Relaxed point defects in HgMg3Te8 (R-3)

Each is one defect in a periodic cell, named by the atoms that it adds and removes. Nearby atoms may have rearranged, and its site needn't be the most stable one. Unless it was free, the lattice is the bulk crystal's, which may come from another functional.

Mg in place of one Te atom (Hg4Mg13Te31, charge -4), loosely relaxed in r2SCAN+rVV10:
48
Lattice="9.992 -5.7689 4.1121 -9.992 -5.7689 4.1121 0 -11.5378 -4.1121" pbc="T T T"
Te -2.364 -11.393 -2.594
Te 1.104 -13.861 -2.404
Te 1.469 -9.425 -2.398
Te 3.551 -10.946 -1.424
Te 4.874 -14.48 -0.571
Te -0.144 -5.726 -0.64
Mg -3.989 -12.134 -0.547
Mg 7.486 -12.998 0.002
Mg -0.072 -8.634 -0.008
Mg 2.223 -12.976 0.109
Mg 2.368 -4.367 0.093
Mg -4.949 -17.45 0.218
Te -4.673 -14.611 0.2
Mg -7.241 -13.013 0.248
Hg 0.092 -17.569 0.298
Te -0.264 -11.466 0.689
Mg -1.889 -14.743 0.928
Te 6.109 -10.937 1.463
Te 2.354 -8.465 1.504
Te -2.481 -17.398 1.646
Te 0.81 -14.975 1.612
Te -7.638 -8.529 1.717
Te -3.693 -6.503 1.692
Te 6.378 -6.391 1.668
Te 1.36 -19.733 1.872
Te -3.917 -10.795 1.915
Te -1.381 -3.407 2.242
Te 7.549 -14.545 2.428
Te 3.826 -12.173 2.436
Te -1.451 -7.94 2.423
Te -7.264 -5.875 2.389
Te 8.554 -7.856 2.525
Te -1.072 -20.867 2.583
Te 3.717 -16.734 2.596
Te 2.414 -5.935 2.588
Te -6.192 -12.127 2.765
Hg -2.968 -14.149 3.386
Te 0.019 -11.436 3.459
Mg 2.583 -9.985 3.937
Mg 7.221 -10.085 3.973
Hg -9.682 -5.82 4.03
Hg 4.838 -14.452 4.078
Mg -0.064 -14.331 4.188
Mg 4.978 -5.893 4.19
Mg -2.427 -10.017 4.264
Te 4.911 -8.652 4.668
Te 0.025 -17.285 4.807
Te -5.079 -8.784 4.877

Mg in place of one Te atom (Hg4Mg13Te31, charge +1, atomic moments summing to 0.6 μB), relaxed in r2SCAN+rVV10:
48
Lattice="9.992 -5.7689 4.1121 -9.992 -5.7689 4.1121 0 -11.5378 -4.1121" pbc="T T T"
Te 1.316 -9.445 -2.493
Te 3.514 -10.882 -1.701
Te -5.013 -14.406 -0.708
Te 5.052 -14.393 -0.678
Te 0.062 -5.797 -0.656
Mg -2.521 -12.967 -0.39
Mg 2.505 -13.032 -0.051
Hg 4.786 -8.797 -0.001
Mg -0.017 -8.683 0.025
Mg -2.477 -4.394 0.036
Mg -4.815 -17.223 0.088
Mg 2.573 -4.357 0.115
Hg -0.399 -17.288 0.383
Te -0.067 -11.629 0.619
Te 7.421 -17.11 1.455
Te 1.449 -15.191 1.62
Te 1.169 -2.285 1.621
Te -3.711 -11.269 1.658
Te 6.149 -10.955 1.723
Te -7.293 -8.569 1.737
Te 2.386 -8.567 1.67
Te -3.611 -6.557 1.674
Te -2.605 -16.37 1.952
Te 7.573 -14.535 2.428
Te -6.236 -12.111 2.42
Te 3.762 -12.132 2.429
Te -1.122 -3.56 2.449
Te -1.173 -20.726 2.46
Te 3.64 -16.609 2.48
Te -1.337 -7.846 2.534
Te -7.321 -5.898 2.452
Te 2.504 -5.935 2.52
Mg -2.817 -13.581 3.137
Te -0.191 -11.848 3.391
Hg 5.027 -14.358 3.872
Mg -2.546 -18.573 3.988
Mg 2.453 -18.794 4.099
Mg 2.537 -10.105 4.14
Mg -2.473 -9.997 4.124
Mg 4.922 -5.766 4.07
Mg 0.431 -14.568 4.24
Te 5.027 -8.653 4.741
Te -0.009 -17.331 4.796
Te -4.95 -8.597 4.783
Te -3.515 -12.249 5.741
Te 1.155 -8.005 5.706
Te -1.32 -13.738 6.545
Hg 0.091 -11.543 8.083

Hg in place of one Te atom (Hg5Mg12Te31, charge -2), loosely relaxed in r2SCAN+rVV10:
48
Lattice="9.992 -5.7689 4.1121 -9.992 -5.7689 4.1121 0 -11.5378 -4.1121" pbc="T T T"
Te 1.38 -9.415 -2.503
Te 1.168 -13.847 -2.409
Te 3.554 -10.867 -1.654
Te 4.94 -14.423 -0.662
Te 0.011 -5.768 -0.693
Te -4.983 -14.428 -0.622
Mg -2.455 -12.89 -0.078
Mg 4.926 -17.283 -0.001
Hg -4.974 -8.676 0.02
Mg 0.076 -8.649 -0.035
Hg 0.013 -0.077 0.018
Mg -4.965 -17.368 0.056
Hg -0.277 -17.407 0.135
Mg 2.466 -13.007 0.051
Mg 2.489 -4.373 0.056
Te 0.027 -11.494 0.665
Te 7.374 -17.149 1.625
Te -3.846 -10.907 1.616
Te 2.527 -8.531 1.587
Te 1.177 -19.573 1.657
Te -2.659 -17.227 1.685
Te 1.253 -15.178 1.656
Te 6.156 -11.028 1.694
Te -7.576 -8.543 1.72
Te -3.591 -6.48 1.677
Te 6.413 -6.305 1.729
Te 3.581 -16.551 2.423
Te 7.614 -14.511 2.42
Hg -2.316 -14.28 2.432
Te -6.21 -12.085 2.392
Te -1.377 -7.956 2.398
Te 3.835 -12.239 2.532
Te -7.385 -5.888 2.466
Te 2.486 -5.922 2.51
Te -1.196 -3.5 2.462
Te 0.014 -11.46 3.438
Mg -2.51 -18.801 4.014
Hg -4.692 -14.437 3.976
Mg 2.488 -18.695 4.076
Mg 0.113 -14.299 4.148
Mg 2.531 -10.065 4.086
Mg 7.488 -10.121 4.096
Mg -2.505 -10.042 4.092
Te -0.06 -17.247 4.744
Te -5.051 -8.716 4.778
Te 5.026 -8.645 4.798
Te -1.445 -13.69 6.537
Te -1.131 -9.357 6.533

Hg in place of one Te atom (Hg5Mg12Te31, charge -4), loosely relaxed in r2SCAN+rVV10:
48
Lattice="9.992 -5.7689 4.1121 -9.992 -5.7689 4.1121 0 -11.5378 -4.1121" pbc="T T T"
Te 1.128 -13.721 -2.411
Te -4.993 -14.563 -0.708
Te 4.978 -14.358 -0.654
Te 0.033 -5.765 -0.687
Mg -2.536 -13.117 -0.054
Hg -4.964 -8.93 -0.11
Mg 4.938 -17.281 0.017
Mg 2.586 -12.674 0.035
Mg -0.048 -8.606 -0.031
Hg 4.675 -8.662 0.112
Mg -2.535 -4.363 0.052
Mg 2.493 -4.245 0.107
Hg 1.492 -16.446 0.273
Hg -0.357 -11.404 0.637
Te 2.229 -9.51 1.36
Te 1.111 -19.476 1.603
Te 7.433 -17.217 1.573
Te -2.489 -17.097 1.619
Te -8.582 -15.126 1.59
Te 0.773 -14.216 1.56
Te -3.55 -6.636 1.587
Te -3.775 -10.986 1.664
Te 6.194 -11.022 1.733
Te -7.607 -8.557 1.679
Te 6.365 -6.545 1.699
Te -6.36 -16.666 2.213
Te 2.708 -6.049 2.3
Te 7.642 -14.589 2.358
Te -6.212 -12.085 2.43
Te -1.176 -3.559 2.429
Te -1.188 -20.734 2.491
Te 3.643 -16.735 2.475
Te 8.558 -7.984 2.548
Te -1.27 -7.868 2.515
Te -7.371 -5.946 2.496
Te -2.761 -14.544 2.643
Te 3.966 -12.413 2.569
Te -0.069 -11.501 3.701
Mg 2.544 -18.784 4.037
Mg -2.512 -18.678 4.04
Mg -4.859 -5.871 4.007
Hg -0.012 -23.047 4.11
Mg -2.418 -10.078 4.135
Mg -0.122 -14.307 4.224
Mg 2.379 -10.151 4.172
Te 0.015 -17.261 4.735
Te 4.938 -8.707 4.737
Te -4.945 -8.683 4.788

Te in place of one Mg atom (Hg4Mg11Te33, charge +1, atomic moments summing to 0.6 μB), relaxed in r2SCAN+rVV10:
48
Lattice="9.992 -5.7689 4.1121 -9.992 -5.7689 4.1121 0 -11.5378 -4.1121" pbc="T T T"
Hg -0.123 -11.549 -4.037
Te 1.17 -13.827 -2.477
Te 1.378 -9.414 -2.492
Te -2.591 -11.395 -2.441
Te 3.592 -10.773 -1.559
Te 4.982 -14.435 -0.664
Te -5.023 -14.079 -0.717
Te -0.047 -5.79 -0.674
Mg 2.47 -13.056 -0.009
Mg 7.467 -13.014 0.003
Mg -2.424 -12.926 0.024
Mg 0 -8.656 -0.005
Mg 2.424 -4.384 -0.032
Hg 5.068 -8.557 0.133
Te 0.049 -11.521 0.665
Te 1.35 -15.165 1.641
Te -7.553 -8.566 1.631
Te 2.438 -8.537 1.635
Te -3.59 -6.536 1.554
Te 1.167 -19.584 1.653
Te -2.485 -17.141 1.672
Te -3.836 -10.895 1.664
Te 6.168 -10.933 1.652
Te -6.157 -12.184 2.441
Te 3.824 -12.144 2.449
Te 2.59 -5.916 2.434
Te 3.543 -16.655 2.461
Te -2.441 -14.513 2.472
Te 7.554 -14.543 2.47
Te -1.376 -7.896 2.484
Te -1.169 -3.48 2.467
Te 0.053 -11.564 3.439
Hg 4.923 -14.518 3.976
Hg 0.12 -5.759 4.033
Mg 2.39 -18.714 4.136
Mg -0.001 -14.423 4.107
Mg -2.389 -10.133 4.078
Mg 2.527 -10.067 4.101
Mg 7.522 -10.024 4.11
Te -4.997 -5.771 4.109
Mg 4.996 -5.771 4.107
Te -0.053 -17.281 4.777
Te -4.968 -9.001 4.821
Te 5.01 -8.644 4.768
Te -3.541 -12.191 5.755
Te 2.485 -11.707 6.545
Te -1.349 -13.683 6.577
Te -1.165 -9.265 6.562

Te in place of one Hg atom (Hg3Mg12Te33, charge -2), loosely relaxed in r2SCAN+rVV10:
48
Lattice="9.992 -5.7689 4.1121 -9.992 -5.7689 4.1121 0 -11.5378 -4.1121" pbc="T T T"
Te 1.403 -9.376 -2.459
Te 3.6 -10.801 -1.62
Te -5.001 -14.434 -0.618
Te 4.95 -14.423 -0.643
Te -0.023 -5.82 -0.622
Mg 2.352 -12.983 -0.074
Mg 5.058 -17.321 0.032
Mg -7.538 -13.024 0.012
Mg -2.431 -12.877 -0.049
Mg 0.02 -8.779 -0.02
Mg -2.558 -4.464 0.144
Mg 2.449 -4.323 0.054
Mg -4.814 -17.314 0.183
Mg 7.355 -12.784 0.185
Te 0.005 -11.548 0.776
Te 7.504 -17.191 1.537
Te 1.113 -2.227 1.54
Te 1.046 -19.418 1.592
Te -7.464 -8.782 1.594
Te 1.379 -15.087 1.71
Te -3.829 -10.94 1.68
Te 2.407 -8.542 1.666
Te -3.625 -6.588 1.731
Te 6.387 -6.571 1.696
Te -2.474 -17.11 1.796
Te 6.086 -10.819 1.795
Te -1.482 -20.308 2.344
Te 3.55 -16.653 2.405
Te 3.739 -12.187 2.392
Te -6.196 -12.145 2.439
Te -1.382 -8.024 2.402
Te -7.013 -6.142 2.355
Te 2.657 -5.901 2.446
Te 7.562 -14.599 2.456
Te -2.448 -14.4 2.451
Te 8.416 -8.271 2.454
Te -1.125 -3.522 2.487
Hg 4.989 -14.462 3.911
Te 0.034 -11.492 3.933
Hg -5.017 -14.366 3.998
Hg 0.06 -5.737 3.999
Mg -2.534 -10.14 4.128
Mg 2.505 -10.097 4.105
Mg -0.029 -14.422 4.169
Te -0.012 -17.331 4.823
Te -5.025 -8.682 4.803
Te 4.975 -8.691 4.836
Te 0.412 -11.129 6.925

Te in place of one Hg atom (Hg3Mg12Te33, charge -4), relaxed in r2SCAN+rVV10:
48
Lattice="9.992 -5.7689 4.1121 -9.992 -5.7689 4.1121 0 -11.5378 -4.1121" pbc="T T T"
Te -1.171 -15.029 -1.605
Te 3.572 -10.839 -1.626
Te -2.461 -8.787 -1.543
Te 4.965 -14.38 -0.596
Te -4.92 -14.317 -0.624
Te 0 -5.799 -0.604
Mg -2.422 -12.788 -0.079
Mg 0.113 -8.782 -0.065
Mg 5.057 -17.242 0.022
Mg -7.495 -13.025 0.029
Mg 2.317 -13.025 0.016
Mg 2.466 -4.267 0.034
Mg -4.701 -17.294 0.299
Mg 7.414 -12.806 0.296
Mg -2.65 -4.516 0.261
Te 0.001 -11.53 0.728
Te 7.508 -17.108 1.513
Te -8.602 -15.213 1.541
Te 1.279 -15.267 1.606
Te 2.535 -8.549 1.589
Te 6.334 -6.513 1.634
Te 1.129 -2.269 1.614
Te 1.193 -19.576 1.661
Te -3.833 -10.863 1.671
Te 6.169 -10.71 1.823
Te -3.847 -6.558 1.847
Te -2.349 -17.36 1.856
Te 8.262 -8.412 2.285
Te -6.744 -5.726 2.324
Te -1.375 -20.403 2.4
Te 3.538 -16.649 2.415
Te -2.463 -14.353 2.353
Te 3.687 -12.228 2.379
Te -6.21 -12.044 2.434
Te -1.221 -8.097 2.38
Te 2.639 -5.908 2.425
Hg -4.944 -14.404 3.881
Te 0.035 -11.558 3.935
Hg -0.036 -5.959 3.868
Mg -0.077 -14.419 4.023
Mg 2.524 -10.104 4.019
Mg -2.447 -10.082 4.116
Hg 4.718 -14.463 4.166
Te 0.043 -17.307 4.829
Te -4.996 -8.675 4.828
Te 5.018 -8.547 4.81
Te 2.309 -14.149 5.855
Te 0.141 -11.656 6.854

Te in place of one Hg atom (Hg3Mg12Te33, charge +1, atomic moments summing to 0.6 μB), relaxed in r2SCAN+rVV10:
48
Lattice="9.992 -5.7689 4.1121 -9.992 -5.7689 4.1121 0 -11.5378 -4.1121" pbc="T T T"
Te 1.159 -13.808 -2.479
Te -2.559 -11.368 -2.469
Te 1.5 -9.214 -2.336
Te -4.993 -14.414 -0.674
Te 4.994 -14.426 -0.674
Te -0.005 -5.75 -0.672
Mg -4.972 -17.291 0.043
Mg -2.472 -13.011 0.031
Mg 2.517 -12.934 0.032
Mg 7.457 -12.938 0.03
Mg -2.525 -4.375 0.01
Mg -0.02 -8.625 0.06
Te 0.004 -11.525 0.666
Te 1.407 -15.155 1.595
Te -3.81 -10.94 1.616
Te -7.582 -8.569 1.626
Te 2.424 -8.503 1.638
Te 6.369 -6.528 1.605
Te 1.191 -19.593 1.665
Te -2.574 -17.195 1.657
Te 6.147 -10.914 1.669
Te -3.609 -6.488 1.691
Te 3.613 -16.59 2.411
Te -6.143 -12.164 2.431
Te 2.577 -5.881 2.446
Te -1.186 -3.485 2.435
Te -6.366 -16.551 2.497
Te -2.421 -14.573 2.465
Te 7.585 -14.509 2.477
Te 3.815 -12.137 2.485
Te -1.403 -7.922 2.508
Te -0.001 -11.552 3.438
Mg 0.022 -14.453 4.042
Mg 2.526 -18.703 4.091
Hg -4.996 -14.423 4.107
Hg 4.997 -14.424 4.108
Mg -7.454 -10.141 4.072
Mg -2.515 -10.143 4.069
Mg 2.475 -10.068 4.07
Hg 0.001 -5.769 4.109
Mg 4.976 -5.786 4.058
Te 0.006 -17.327 4.778
Te -4.991 -8.651 4.777
Te 4.995 -8.663 4.777
Te -1.497 -13.865 6.437
Te 2.563 -11.711 6.572
Te -1.156 -9.27 6.58
Te 0.001 -11.539 8.219

Te in place of one Hg atom (Hg3Mg12Te33, charge -1, atomic moments summing to 0.6 μB), loosely relaxed in r2SCAN+rVV10:
48
Lattice="9.992 -5.7689 4.1121 -9.992 -5.7689 4.1121 0 -11.5378 -4.1121" pbc="T T T"
Te 1.394 -9.409 -2.466
Te 3.606 -10.79 -1.604
Te -2.416 -8.826 -1.64
Te -5.004 -14.445 -0.62
Te 4.97 -14.42 -0.646
Te -0.019 -5.797 -0.62
Mg 2.385 -12.988 -0.056
Mg -2.451 -12.898 -0.055
Mg 5.051 -17.312 0.039
Mg -7.535 -13.036 0.044
Mg 0.04 -8.745 -0.017
Mg -2.551 -4.44 0.145
Mg 2.448 -4.308 0.067
Mg -4.808 -17.313 0.189
Mg 7.383 -12.806 0.19
Te 0.003 -11.538 0.763
Te 1.1 -19.513 1.642
Te 7.499 -17.189 1.551
Te -7.497 -8.686 1.606
Te 1.128 -2.22 1.568
Te 1.385 -15.13 1.685
Te -3.836 -10.949 1.665
Te 2.422 -8.53 1.663
Te -3.632 -6.563 1.734
Te 6.351 -6.561 1.653
Te -2.456 -17.136 1.783
Te 6.103 -10.826 1.764
Te -1.458 -20.353 2.357
Te 3.556 -16.659 2.43
Te -2.431 -14.432 2.443
Te 3.781 -12.19 2.415
Te -1.373 -7.977 2.432
Te -7.039 -6.081 2.377
Te -6.2 -12.123 2.459
Te 8.435 -8.183 2.454
Te 2.629 -5.902 2.476
Te -1.131 -3.494 2.485
Te 0.013 -11.502 3.782
Hg 5.01 -14.49 3.936
Hg -5.011 -14.384 3.981
Hg 0.04 -5.756 4.001
Mg -0.028 -14.418 4.138
Mg -2.539 -10.122 4.099
Mg 2.512 -10.109 4.084
Te -0.004 -17.307 4.828
Te -5.02 -8.671 4.802
Te 4.975 -8.679 4.832
Te 0.222 -11.274 6.924

Te in place of one Hg atom (Hg8Mg27Te73, charge +2), relaxed in r2SCAN+rVV10:
108
Lattice="4.996 -8.6533 12.3363 -9.992 0 12.3363 -4.996 -8.6533 -12.3363" pbc="T T T"
Te -4.996 -8.656 -7.55
Te -4.995 -8.652 -4.772
Mg -4.989 -11.539 -4.107
Mg -7.498 -7.22 -4.104
Mg -2.499 -7.209 -4.105
Te -2.543 -11.417 -2.487
Te -8.601 -9.385 -2.473
Te -3.828 -5.166 -2.47
Te -1.144 -14.99 -1.659
Te -12.409 -8.818 -1.658
Te -1.44 -2.158 -1.664
Te -6.405 -10.82 -1.645
Te -2.433 -8.799 -1.636
Te -6.166 -6.367 -1.642
Mg -2.522 -12.923 0.026
Mg -9.924 -8.66 0.029
Hg -4.996 -8.655 -0.022
Mg 0.001 -8.654 0
Mg -2.536 -4.378 0.026
Mg -7.493 -4.328 0
Te 0.016 -11.551 0.663
Te -10.007 -11.548 0.667
Te -4.996 -2.871 0.665
Te -3.838 -10.916 1.665
Te -7.523 -8.526 1.659
Te -3.612 -6.517 1.663
Te -2.421 -14.518 2.478
Te -6.164 -12.157 2.466
Te -11.361 -7.964 2.473
Te -1.385 -7.927 2.468
Te -7.443 -5.894 2.474
Te -1.212 -3.491 2.473
Te 0.011 -11.554 3.44
Te -10.009 -11.534 3.443
Te -4.982 -2.871 3.442
Hg -5.011 -14.41 4.141
Mg -7.491 -10.104 4.121
Mg -2.493 -10.092 4.119
Mg -5.001 -5.771 4.12
Hg -0.001 -5.798 4.146
Mg -0.022 -14.427 4.164
Mg -12.479 -10.075 4.161
Hg -9.961 -5.751 4.152
Mg -2.483 -1.465 4.167
Te -4.996 -8.658 4.78
Te -7.569 -14.282 5.734
Te -12.535 -5.64 5.747
Te -2.547 -5.641 5.742
Te -8.569 -3.591 5.748
Te -3.829 -16.699 5.758
Te -3.604 -12.267 5.751
Te 1.171 -8.081 5.752
Te -8.817 -8.045 5.752
Te 1.396 -3.612 5.755
Te -11.386 -13.697 6.58
Te -1.422 -13.718 6.587
Te -7.443 -11.669 6.593
Te 2.545 -11.669 6.589
Te -1.173 -9.264 6.583
Te -11.161 -9.227 6.585
Te -6.387 -5.042 6.585
Te -2.419 -3.027 6.601
Te -6.16 -0.612 6.578
Te -4.994 -8.651 7.556
Mg -7.506 -15.844 8.168
Hg -0.03 -11.557 8.184
Hg -9.989 -11.511 8.19
Mg -4.989 -11.537 8.216
Mg -7.498 -7.216 8.217
Mg -2.498 -7.206 8.215
Mg 2.49 -7.234 8.175
Mg -9.968 -2.881 8.171
Hg -4.978 -2.9 8.195
Te -5.007 -14.438 8.894
Te -10.001 -5.754 8.896
Te 0.019 -5.775 8.892
Te -8.779 -13.817 9.863
Te -2.547 -11.414 9.863
Te -8.605 -9.382 9.868
Te 1.371 -9.344 9.863
Te -3.825 -5.153 9.869
Te -7.569 -2.789 9.858
Te -6.377 -10.792 10.673
Te -2.467 -8.781 10.677
Te -6.152 -6.392 10.67
Te -4.994 -14.437 11.671
Te -10.006 -5.757 11.672
Te 0.018 -5.761 11.669
Mg -7.455 -12.93 12.309
Mg -0.066 -8.649 12.307
Mg -7.467 -4.385 12.31
Mg -2.497 -4.328 12.336
Te -9.99 -0.001 12.336
Hg -4.994 -8.653 12.358
Te -8.551 -15.15 13.999
Te -3.825 -10.942 13.978
Te -7.556 -8.508 13.971
Te 2.42 -8.49 13.993
Te -3.583 -6.49 13.982
Te -8.845 -2.319 13.995
Te -6.163 -12.143 14.805
Te -1.387 -7.926 14.81
Te -7.446 -5.891 14.823
Mg -7.491 -10.099 16.441
Mg -2.492 -10.089 16.44
Mg -5 -5.769 16.442
Te -4.996 -8.657 17.108
Te -4.994 -8.652 19.886

Te in place of one Mg atom (Hg9Mg26Te73, charge +2), relaxed in r2SCAN+rVV10:
108
Lattice="4.996 -8.6533 12.3363 -9.992 0 12.3363 -4.996 -8.6533 -12.3363" pbc="T T T"
Te -5 -8.648 -7.555
Te -4.992 -8.657 -4.778
Mg -4.982 -11.545 -4.106
Mg -7.442 -7.156 -4.118
Mg -2.502 -7.204 -4.137
Te -8.551 -9.442 -2.555
Te -2.548 -11.431 -2.481
Te -3.818 -5.161 -2.472
Te -12.554 -8.808 -1.669
Te -2.353 -8.799 -1.696
Te -1.168 -15.046 -1.64
Te -6.36 -10.803 -1.617
Te -6.152 -6.368 -1.638
Te -1.409 -2.167 -1.64
Hg -4.821 -8.621 -0.112
Mg -2.498 -12.979 0.002
Te -9.993 -8.653 0.001
Mg -7.406 -4.287 0.01
Mg -2.498 -4.325 0.002
Te -9.998 -11.629 0.704
Te -0.025 -11.528 0.675
Te -4.965 -2.861 0.679
Te -3.829 -10.913 1.643
Te -3.586 -6.483 1.644
Te -7.431 -8.497 1.672
Te -2.448 -14.527 2.485
Te -6.175 -12.109 2.456
Te -1.39 -7.924 2.468
Te -7.467 -5.866 2.466
Te -1.177 -3.489 2.475
Te -11.432 -7.863 2.558
Te -0.003 -11.531 3.449
Te -10.005 -11.516 3.471
Te -4.987 -2.87 3.456
Hg -4.987 -14.399 4.115
Mg -0.013 -14.413 4.11
Mg -12.542 -10.148 4.121
Mg -2.495 -10.085 4.117
Mg -4.977 -5.759 4.089
Hg -0.007 -5.784 4.116
Mg -2.493 -1.447 4.142
Mg -7.493 -10.113 4.163
Hg -9.95 -5.641 4.27
Te -5.003 -8.646 4.77
Te -7.545 -14.283 5.73
Te -12.564 -5.631 5.748
Te -3.805 -16.694 5.788
Te -3.602 -12.249 5.76
Te 1.173 -8.059 5.758
Te -8.846 -8.046 5.752
Te -2.559 -5.64 5.755
Te 1.385 -3.638 5.77
Te -8.564 -3.539 5.798
Te -6.425 -5.109 6.541
Te -11.387 -13.707 6.582
Te -1.385 -13.665 6.57
Te -7.445 -11.677 6.61
Te 2.558 -11.662 6.586
Te -11.183 -9.263 6.551
Te -1.172 -9.245 6.58
Te -2.422 -3.018 6.593
Te -6.144 -0.602 6.59
Te -5.005 -8.637 7.55
Hg -5.038 -3.008 8.07
Mg -7.496 -15.843 8.179
Hg -10.003 -11.557 8.225
Mg -4.985 -11.518 8.216
Hg 0.007 -11.519 8.224
Mg -7.516 -7.243 8.241
Mg -2.504 -7.201 8.226
Mg 2.494 -7.22 8.223
Mg -10.012 -2.891 8.25
Te -4.983 -14.442 8.869
Te -10.001 -5.779 8.885
Te 0.003 -5.774 8.891
Te -8.814 -13.848 9.887
Te -2.557 -11.404 9.869
Te -8.606 -9.405 9.878
Te 1.39 -9.38 9.874
Te -3.836 -5.149 9.891
Te -7.52 -2.785 9.873
Te -6.388 -10.822 10.677
Te -2.469 -8.775 10.691
Te -6.178 -6.365 10.691
Te -4.989 -14.328 11.636
Te -10.023 -5.79 11.661
Te 0.024 -5.778 11.665
Mg -7.558 -12.933 12.348
Hg -4.996 -8.653 12.339
Mg -0.035 -8.647 12.319
Mg -7.581 -4.364 12.329
Mg -2.433 -4.371 12.328
Mg -9.958 -8.658 12.358
Hg 4.82 -8.683 12.454
Te -8.628 -15.155 13.958
Te -3.814 -10.94 13.987
Te -7.524 -8.528 13.986
Te 2.352 -8.506 14.036
Te -3.605 -6.482 14
Te -8.835 -2.282 13.977
Te -6.157 -12.155 14.786
Te -1.388 -7.898 14.799
Te -7.437 -5.899 14.807
Mg -7.488 -10.103 16.45
Mg -2.474 -10.06 16.436
Mg -5.008 -5.787 16.461
Te -4.986 -8.668 17.126
Te -4.989 -8.657 19.905

One Hg vacancy (Hg8Mg27Te72, charge -2), relaxed in r2SCAN+rVV10:
107
Lattice="4.996 -8.6533 12.3363 -9.992 0 12.3363 -4.996 -8.6533 -12.3363" pbc="T T T"
Te -4.998 -8.655 -7.587
Te -4.998 -8.652 -4.805
Mg -5.008 -11.531 -4.121
Mg -7.487 -7.206 -4.123
Mg -2.497 -7.223 -4.124
Te -2.575 -11.426 -2.449
Te -8.602 -9.351 -2.444
Te -3.799 -5.179 -2.445
Te -6.398 -10.81 -1.662
Te -2.447 -8.789 -1.653
Te -6.161 -6.368 -1.663
Te -1.128 -15.101 -1.571
Te -12.542 -8.782 -1.555
Te -1.347 -2.09 -1.577
Mg -2.472 -13.045 -0.017
Hg -4.996 -8.65 0.013
Mg 0 -8.653 0
Mg -10.069 -8.644 -0.019
Mg -7.494 -4.327 0
Mg -2.451 -4.265 -0.018
Te -9.977 -11.53 0.669
Te -0.014 -11.53 0.667
Te -4.997 -2.905 0.669
Te -3.816 -10.956 1.637
Te -7.575 -8.519 1.628
Te -3.587 -6.466 1.638
Te -2.49 -14.578 2.479
Te -6.178 -12.12 2.456
Te -11.386 -7.884 2.473
Te -1.409 -7.946 2.454
Te -7.428 -5.899 2.467
Te -1.124 -3.515 2.48
Te -9.973 -11.548 3.448
Te -0.002 -11.519 3.447
Te -5.01 -2.891 3.446
Mg 0.028 -14.424 4.019
Mg -12.505 -10.121 4.021
Mg -2.513 -1.412 4.017
Hg -4.996 -14.431 4.095
Mg -7.497 -10.087 4.103
Mg -2.506 -10.102 4.101
Hg -10.007 -5.764 4.099
Mg -4.989 -5.768 4.1
Hg 0.012 -5.761 4.094
Te -4.997 -8.653 4.777
Te -3.82 -16.717 5.761
Te -7.522 -14.314 5.782
Te -3.59 -12.247 5.781
Te -8.816 -8.066 5.782
Te 1.176 -8.018 5.79
Te -12.559 -5.637 5.755
Te -2.567 -5.635 5.769
Te -8.626 -3.612 5.79
Te 1.406 -3.587 5.768
Te -1.368 -13.693 6.546
Te -11.168 -9.288 6.546
Te -11.399 -13.72 6.569
Te -7.425 -11.671 6.567
Te 2.564 -11.666 6.581
Te -1.177 -9.24 6.554
Te -6.404 -5.059 6.555
Te -2.47 -2.992 6.554
Te -6.174 -0.589 6.574
Te -4.995 -8.654 7.56
Hg -10.004 -11.546 8.242
Mg -5.003 -11.538 8.236
Hg 0.014 -11.542 8.237
Mg -7.487 -7.204 8.235
Mg -2.496 -7.219 8.233
Hg -4.998 -2.875 8.24
Mg -7.48 -15.894 8.32
Mg 2.512 -7.186 8.315
Mg -10.021 -2.882 8.317
Te -4.983 -14.415 8.891
Te -9.991 -5.787 8.89
Te -0.019 -5.759 8.889
Te -8.869 -13.791 9.856
Te -2.565 -11.406 9.869
Te -8.583 -9.361 9.882
Te 1.393 -9.423 9.863
Te -3.816 -5.186 9.878
Te -7.504 -2.727 9.856
Te -6.405 -10.841 10.698
Te -2.418 -8.786 10.708
Te -6.177 -6.351 10.699
Te -4.995 -14.402 11.668
Te -9.978 -5.777 11.67
Te -0.016 -5.776 11.668
Hg -4.997 -8.656 12.323
Mg -2.499 -4.327 12.336
Mg -7.541 -13.041 12.353
Mg 0.076 -8.662 12.355
Mg -7.52 -4.261 12.353
Te -8.646 -15.216 13.912
Te 2.548 -8.523 13.892
Te -8.864 -2.205 13.906
Te -3.832 -10.938 13.998
Te -7.546 -8.517 13.989
Te -3.596 -6.497 13.998
Te -6.194 -12.127 14.781
Te -1.392 -7.955 14.779
Te -7.417 -5.881 14.785
Mg -7.496 -10.083 16.459
Mg -2.506 -10.1 16.459
Mg -4.985 -5.776 16.457
Te -4.995 -8.655 17.143
Te -4.995 -8.651 19.924
